Relaxed structures: P-3m1 CaI2(0001) on P63mc ZnO(11-20)

5 cells of CaI2(0001) on 3 of ZnO(11-20), with [1-100] along [1-101]; the film is strained by +4.7% and −3.6% in the plane and −0.6% along its normal. The learned potential PET-MAD placed the film on the substrate, for up to three pairs of terminations. DFT then relaxed up to 6 Å on each side of the interface, with the rest of the substrate held and the rest of the film rigid, and the same atoms of each slab alone.

The strained slab of P-3m1 CaI2(0001) alone (15 Ca and 30 I atoms), relaxed in r2SCAN+rVV10:
45
Lattice="5.2019 5.5981 0 -10.4037 5.5981 0 0 0 30.72" pbc="T T F"
I -1.914 1.397 6.612
I 2.247 2.517 6.612
I -5.035 4.756 6.612
I -0.874 5.876 6.612
I -3.995 9.235 6.612
Ca 0.528 0.604 8.37
Ca -2.593 3.963 8.37
Ca 1.569 5.082 8.37
Ca -5.714 7.322 8.37
Ca -1.552 8.441 8.37
I -0.15 3.174 10.136
I -7.433 5.414 10.136
I -3.271 6.533 10.136
I 0.89 7.653 10.136
I -6.393 9.892 10.136
I -1.864 1.242 13.592
I -4.985 4.601 13.592
I -0.824 5.72 13.592
I -8.106 7.96 13.592
I -3.945 9.079 13.592
Ca -2.544 3.819 15.361
Ca 1.617 4.939 15.361
Ca -9.827 6.058 15.361
Ca -5.665 7.178 15.361
Ca -1.504 8.297 15.361
I -0.105 3.037 17.131
I -7.387 5.276 17.131
I -3.226 6.396 17.131
I 0.936 7.515 17.131
I -6.347 9.755 17.131
I -1.823 1.089 20.577
I -4.944 4.447 20.577
I -0.783 5.567 20.577
I -8.065 7.806 20.577
I -3.904 8.926 20.577
Ca -2.499 3.656 22.348
Ca 1.663 4.776 22.348
Ca -9.781 5.895 22.348
Ca -5.62 7.015 22.348
Ca -1.458 8.134 22.348
I -0.057 2.866 24.108
I -7.339 5.106 24.108
I -3.178 6.225 24.108
I 0.983 7.345 24.108
I -6.299 9.584 24.108
